Relaxed structures from a DFT study of CH3CH2C(O)CHCCHC adsorbed on Ir(211)

They can include metastable forms and reference structures, such as a clean host or a free molecule. Learned potentials proposed many of the starting structures, and made any amorphous part.

A slab (C7H7Ir72O), relaxed in rev-vdW-DF2 with the first 36 atoms held:
87
Lattice="10.5678 0 0 -2.1136 10.3543 0 0 0 27.5" pbc="T T F"
Ir 9.511 0.863 6
Ir 7.397 2.589 6
Ir 5.284 4.314 6
Ir 3.17 6.04 6
Ir 1.057 7.766 6
Ir -1.057 9.492 6
Ir 3.523 0 6.788
Ir 1.409 1.726 6.788
Ir -0.705 3.451 6.788
Ir 7.75 5.177 6.788
Ir 5.636 6.903 6.788
Ir 3.523 8.629 6.788
Ir 5.988 0.863 7.575
Ir 3.875 2.589 7.575
Ir 1.761 4.314 7.575
Ir -0.352 6.04 7.575
Ir 8.102 7.766 7.575
Ir 5.988 9.492 7.575
Ir 0 0 8.363
Ir 8.454 1.726 8.363
Ir 6.341 3.451 8.363
Ir 4.227 5.177 8.363
Ir 2.114 6.903 8.363
Ir 0 8.629 8.363
Ir 2.466 0.863 9.151
Ir 0.352 2.589 9.151
Ir 8.806 4.314 9.151
Ir 6.693 6.04 9.151
Ir 4.579 7.766 9.151
Ir 2.466 9.492 9.151
Ir 7.045 0 9.938
Ir 4.932 1.726 9.938
Ir 2.818 3.451 9.938
Ir 0.705 5.177 9.938
Ir -1.409 6.903 9.938
Ir 7.045 8.629 9.938
Ir 9.495 0.835 10.709
Ir 7.381 2.576 10.719
Ir 5.265 4.295 10.706
Ir 3.156 6.02 10.713
Ir 1.057 7.768 10.689
Ir -1.067 9.47 10.708
Ir 1.391 1.699 11.445
Ir 9.838 3.436 11.459
Ir 7.734 5.152 11.459
Ir 5.612 6.879 11.45
Ir 3.509 8.609 11.45
Ir 1.398 10.343 11.453
Ir -0.324 6.072 12.227
Ir 5.976 0.853 12.27
Ir 3.92 2.578 12.31
Ir 1.773 4.318 12.254
Ir 8.103 7.769 12.255
Ir 5.963 9.518 12.303
Ir 8.475 1.694 13.144
Ir 4.237 5.16 13.128
Ir 2.115 6.898 13.144
Ir -0.005 8.626 13.146
Ir 8.434 10.35 13.123
Ir 6.287 3.438 13.271
Ir 2.404 0.843 13.742
Ir 2.421 9.432 13.734
Ir 0.382 2.572 13.777
Ir 6.662 6.061 13.782
Ir 4.57 7.728 13.77
Ir 8.84 4.363 13.854
Ir 2.736 3.393 14.508
Ir 0.675 5.113 14.49
Ir 9.105 6.858 14.492
Ir 7.008 8.539 14.506
C 7.72 2.969 14.62
Ir 4.916 10.185 14.643
Ir 4.776 1.668 14.687
C 7.646 2.05 15.696
C 6.4 1.407 15.896
O 4.009 0.577 16.371
H 8.488 1.932 16.388
H 2.116 7.609 16.56
C 6.268 0.266 16.78
H 0.638 8.567 16.793
C 2.789 10.287 17.024
C 1.511 8.142 17.309
H 4.928 10.331 17.497
C 2.332 9.245 17.998
H 1.158 7.411 18.05
H 3.208 8.821 18.509
H 1.709 9.747 18.758

A slab (C7H7Ir72O), relaxed in rev-vdW-DF2 with the first 36 atoms held:
87
Lattice="10.5678 0 0 -2.1136 10.3543 0 0 0 27.5" pbc="T T F"
Ir 9.511 0.863 6
Ir 7.397 2.589 6
Ir 5.284 4.314 6
Ir 3.17 6.04 6
Ir 1.057 7.766 6
Ir -1.057 9.492 6
Ir 3.523 0 6.788
Ir 1.409 1.726 6.788
Ir -0.705 3.451 6.788
Ir 7.75 5.177 6.788
Ir 5.636 6.903 6.788
Ir 3.523 8.629 6.788
Ir 5.988 0.863 7.575
Ir 3.875 2.589 7.575
Ir 1.761 4.314 7.575
Ir -0.352 6.04 7.575
Ir 8.102 7.766 7.575
Ir 5.988 9.492 7.575
Ir 0 0 8.363
Ir 8.454 1.726 8.363
Ir 6.341 3.451 8.363
Ir 4.227 5.177 8.363
Ir 2.114 6.903 8.363
Ir 0 8.629 8.363
Ir 2.466 0.863 9.151
Ir 0.352 2.589 9.151
Ir 8.806 4.314 9.151
Ir 6.693 6.04 9.151
Ir 4.579 7.766 9.151
Ir 2.466 9.492 9.151
Ir 7.045 0 9.938
Ir 4.932 1.726 9.938
Ir 2.818 3.451 9.938
Ir 0.705 5.177 9.938
Ir -1.409 6.903 9.938
Ir 7.045 8.629 9.938
Ir 9.511 0.861 10.702
Ir 7.387 2.571 10.714
Ir 5.271 4.295 10.696
Ir 3.16 6.024 10.718
Ir 1.029 7.751 10.7
Ir -1.077 9.481 10.711
Ir 1.39 10.331 11.449
Ir 1.388 1.712 11.487
Ir 9.861 3.415 11.493
Ir 7.734 5.153 11.453
Ir 5.611 6.88 11.467
Ir 3.51 8.598 11.467
Ir 3.885 2.62 12.249
Ir 5.999 9.515 12.243
Ir 5.998 0.873 12.255
Ir 1.756 4.297 12.27
Ir -0.328 6.03 12.28
Ir 8.103 7.778 12.257
Ir 8.44 1.73 13.131
Ir 6.326 3.463 13.122
Ir 2.085 6.922 13.13
Ir 0.004 8.629 13.125
Ir 8.447 10.35 13.129
Ir 4.227 5.139 13.261
Ir 2.46 0.816 13.766
Ir 8.774 4.328 13.769
Ir 6.715 6.02 13.782
Ir 2.444 9.521 13.782
Ir 0.336 2.565 13.862
Ir 4.571 7.776 13.914
Ir 4.875 1.65 14.5
Ir 9.066 6.878 14.505
Ir 6.99 8.56 14.497
Ir 4.866 10.301 14.501
Ir 2.851 3.271 14.577
Ir 0.551 5.222 14.613
C 3.392 6.347 14.656
C 2.503 5.977 15.732
O 0.025 2.265 15.931
C 2.111 4.588 15.903
H 2.218 6.744 16.465
C 0.859 4.421 16.647
C 0.141 3.163 16.81
H 8.336 1.75 17.32
H 0.665 5.144 17.449
H 9.678 0.775 17.938
C 9.095 1.688 18.115
C -0.581 2.923 18.11
H 9.405 3.839 18.321
H 0.182 2.88 18.91
H 8.581 1.594 19.081

A slab (C7H7Ir72O), relaxed in rev-vdW-DF2 with the first 36 atoms held:
87
Lattice="10.5678 0 0 -2.1136 10.3543 0 0 0 27.5" pbc="T T F"
Ir 9.511 0.863 6
Ir 7.397 2.589 6
Ir 5.284 4.314 6
Ir 3.17 6.04 6
Ir 1.057 7.766 6
Ir -1.057 9.492 6
Ir 3.523 0 6.788
Ir 1.409 1.726 6.788
Ir -0.705 3.451 6.788
Ir 7.75 5.177 6.788
Ir 5.636 6.903 6.788
Ir 3.523 8.629 6.788
Ir 5.988 0.863 7.575
Ir 3.875 2.589 7.575
Ir 1.761 4.314 7.575
Ir -0.352 6.04 7.575
Ir 8.102 7.766 7.575
Ir 5.988 9.492 7.575
Ir 0 0 8.363
Ir 8.454 1.726 8.363
Ir 6.341 3.451 8.363
Ir 4.227 5.177 8.363
Ir 2.114 6.903 8.363
Ir 0 8.629 8.363
Ir 2.466 0.863 9.151
Ir 0.352 2.589 9.151
Ir 8.806 4.314 9.151
Ir 6.693 6.04 9.151
Ir 4.579 7.766 9.151
Ir 2.466 9.492 9.151
Ir 7.045 0 9.938
Ir 4.932 1.726 9.938
Ir 2.818 3.451 9.938
Ir 0.705 5.177 9.938
Ir -1.409 6.903 9.938
Ir 7.045 8.629 9.938
Ir 9.497 0.843 10.713
Ir 7.398 2.591 10.689
Ir 5.274 4.292 10.708
Ir 3.154 6.012 10.709
Ir 1.04 7.753 10.719
Ir -1.076 9.472 10.706
Ir 5.618 6.877 11.445
Ir 1.385 1.702 11.45
Ir 9.849 3.432 11.45
Ir 7.739 5.165 11.453
Ir 3.497 8.614 11.459
Ir 1.393 10.33 11.459
Ir 6.017 0.894 12.227
Ir 3.875 2.592 12.255
Ir 1.736 4.341 12.303
Ir -0.365 6.03 12.27
Ir 8.147 7.755 12.31
Ir 6 9.495 12.253
Ir 8.456 1.721 13.143
Ir 6.336 3.449 13.146
Ir 4.207 5.173 13.123
Ir 2.134 6.871 13.144
Ir -2.104 10.337 13.128
Ir -0.054 8.615 13.271
Ir 8.762 4.255 13.734
Ir 6.631 6.02 13.742
Ir 2.435 0.884 13.782
Ir 0.343 2.55 13.77
Ir 4.609 7.749 13.777
Ir 2.499 9.54 13.855
Ir 4.878 1.681 14.492
Ir 2.781 3.362 14.506
Ir 6.963 8.57 14.508
Ir 4.902 10.29 14.49
Ir 0.688 5.007 14.643
C 1.379 8.145 14.62
Ir 9.003 6.845 14.687
C 1.305 7.227 15.695
C 0.059 6.583 15.896
O 8.233 5.764 16.375
H 2.147 7.108 16.388
H 8.763 2.382 16.631
H 7.185 3.2 16.658
C -0.075 5.445 16.784
C 9.125 5.122 17.033
C 8.031 2.88 17.283
H 0.698 5.158 17.501
H 7.666 2.147 18.017
C 8.662 4.084 18.007
H 9.511 3.762 18.628
H 7.911 4.55 18.667

A slab (C7H7Ir72O), relaxed in rev-vdW-DF2 with the first 36 atoms held:
87
Lattice="10.5678 0 0 -2.1136 10.3543 0 0 0 27.5" pbc="T T F"
Ir 9.511 0.863 6
Ir 7.397 2.589 6
Ir 5.284 4.314 6
Ir 3.17 6.04 6
Ir 1.057 7.766 6
Ir -1.057 9.492 6
Ir 3.523 0 6.788
Ir 1.409 1.726 6.788
Ir -0.705 3.451 6.788
Ir 7.75 5.177 6.788
Ir 5.636 6.903 6.788
Ir 3.523 8.629 6.788
Ir 5.988 0.863 7.575
Ir 3.875 2.589 7.575
Ir 1.761 4.314 7.575
Ir -0.352 6.04 7.575
Ir 8.102 7.766 7.575
Ir 5.988 9.492 7.575
Ir 0 0 8.363
Ir 8.454 1.726 8.363
Ir 6.341 3.451 8.363
Ir 4.227 5.177 8.363
Ir 2.114 6.903 8.363
Ir 0 8.629 8.363
Ir 2.466 0.863 9.151
Ir 0.352 2.589 9.151
Ir 8.806 4.314 9.151
Ir 6.693 6.04 9.151
Ir 4.579 7.766 9.151
Ir 2.466 9.492 9.151
Ir 7.045 0 9.938
Ir 4.932 1.726 9.938
Ir 2.818 3.451 9.938
Ir 0.705 5.177 9.938
Ir -1.409 6.903 9.938
Ir 7.045 8.629 9.938
Ir 9.489 0.852 10.715
Ir 7.39 2.585 10.703
Ir 5.271 4.289 10.717
Ir 3.159 6.018 10.694
Ir 1.043 7.753 10.707
Ir -1.086 9.484 10.685
Ir 1.387 1.705 11.453
Ir 9.847 3.434 11.456
Ir 7.732 5.158 11.457
Ir 5.618 6.874 11.465
Ir 3.495 8.604 11.478
Ir 1.394 10.331 11.467
Ir 5.994 0.884 12.245
Ir -0.349 6.03 12.248
Ir 3.867 2.61 12.292
Ir 1.788 4.317 12.269
Ir 8.127 7.768 12.269
Ir 5.99 9.5 12.255
Ir 10.563 0.005 13.128
Ir 8.45 1.735 13.142
Ir 4.224 5.194 13.111
Ir -0.044 8.677 13.12
Ir 6.327 3.46 13.151
Ir 2.119 6.879 13.218
Ir 2.444 0.904 13.792
Ir 0.339 2.549 13.768
Ir 8.753 4.304 13.783
Ir 6.698 6.037 13.793
Ir 4.62 7.748 13.795
Ir 2.447 9.477 13.921
Ir 4.897 1.635 14.495
Ir 0.597 5.034 14.518
Ir 6.996 8.575 14.505
Ir 4.877 10.274 14.499
Ir 2.773 3.423 14.564
Ir -1.401 6.875 14.563
C 1.183 8.069 14.611
C 0.457 7.459 15.743
C 1.097 6.16 16.041
O 3.059 3.877 16.5
H 0.165 8.126 16.57
C 1.935 5.93 17.119
H 5.565 4.581 17.305
C 2.836 4.86 17.305
H 5.186 6.285 17.641
H 1.98 6.708 17.889
C 5.178 5.271 18.068
C 3.758 4.864 18.498
H 3.777 3.846 18.919
H 5.86 5.254 18.93
H 3.373 5.547 19.268

A slab (C7H7Ir72O), relaxed in rev-vdW-DF2 with the first 36 atoms held:
87
Lattice="10.5678 0 0 -2.1136 10.3543 0 0 0 27.5" pbc="T T F"
Ir 9.511 0.863 6
Ir 7.397 2.589 6
Ir 5.284 4.314 6
Ir 3.17 6.04 6
Ir 1.057 7.766 6
Ir -1.057 9.492 6
Ir 3.523 0 6.788
Ir 1.409 1.726 6.788
Ir -0.705 3.451 6.788
Ir 7.75 5.177 6.788
Ir 5.636 6.903 6.788
Ir 3.523 8.629 6.788
Ir 5.988 0.863 7.575
Ir 3.875 2.589 7.575
Ir 1.761 4.314 7.575
Ir -0.352 6.04 7.575
Ir 8.102 7.766 7.575
Ir 5.988 9.492 7.575
Ir 0 0 8.363
Ir 8.454 1.726 8.363
Ir 6.341 3.451 8.363
Ir 4.227 5.177 8.363
Ir 2.114 6.903 8.363
Ir 0 8.629 8.363
Ir 2.466 0.863 9.151
Ir 0.352 2.589 9.151
Ir 8.806 4.314 9.151
Ir 6.693 6.04 9.151
Ir 4.579 7.766 9.151
Ir 2.466 9.492 9.151
Ir 7.045 0 9.938
Ir 4.932 1.726 9.938
Ir 2.818 3.451 9.938
Ir 0.705 5.177 9.938
Ir -1.409 6.903 9.938
Ir 7.045 8.629 9.938
Ir 9.496 0.847 10.718
Ir 7.385 2.569 10.71
Ir 5.286 4.289 10.703
Ir 3.158 6.03 10.693
Ir 1.034 7.748 10.7
Ir -1.069 9.477 10.714
Ir 1.391 1.708 11.452
Ir 9.844 3.435 11.461
Ir 7.72 5.161 11.478
Ir 5.63 6.882 11.455
Ir 3.508 8.6 11.459
Ir 1.384 10.336 11.451
Ir 5.991 0.876 12.254
Ir 3.859 2.6 12.293
Ir 1.763 4.321 12.267
Ir -0.331 6.021 12.297
Ir 8.108 7.766 12.266
Ir 5.995 9.486 12.252
Ir 6.357 3.414 13.117
Ir 4.196 5.121 13.053
Ir 2.095 6.934 13.052
Ir -0.011 8.611 13.141
Ir 0.005 0.007 13.166
Ir 8.473 1.734 13.169
Ir 2.459 0.82 13.756
Ir 0.331 2.577 13.753
Ir 8.784 4.306 13.784
Ir 4.53 7.81 13.847
Ir 2.451 9.485 13.775
Ir 6.668 6.01 13.945
Ir 4.887 1.631 14.507
Ir 9.096 6.831 14.511
Ir 7.021 8.615 14.515
Ir 4.874 10.32 14.502
Ir 2.81 3.384 14.639
Ir 0.744 5.266 14.615
C 4.792 5.993 14.77
C 2.665 5.155 15.712
C 3.872 5.927 15.847
O 1.854 2.757 16.429
H 9.149 2.84 16.687
C 1.569 5.063 16.668
H 4.117 6.374 16.819
C 1.236 3.717 17.02
H 10.198 1.466 17.106
H 1.303 5.885 17.339
C 9.724 2.375 17.503
C 0.209 3.35 18.049
H 9.023 2.086 18.298
H -0.262 4.27 18.427
H 0.746 2.881 18.893
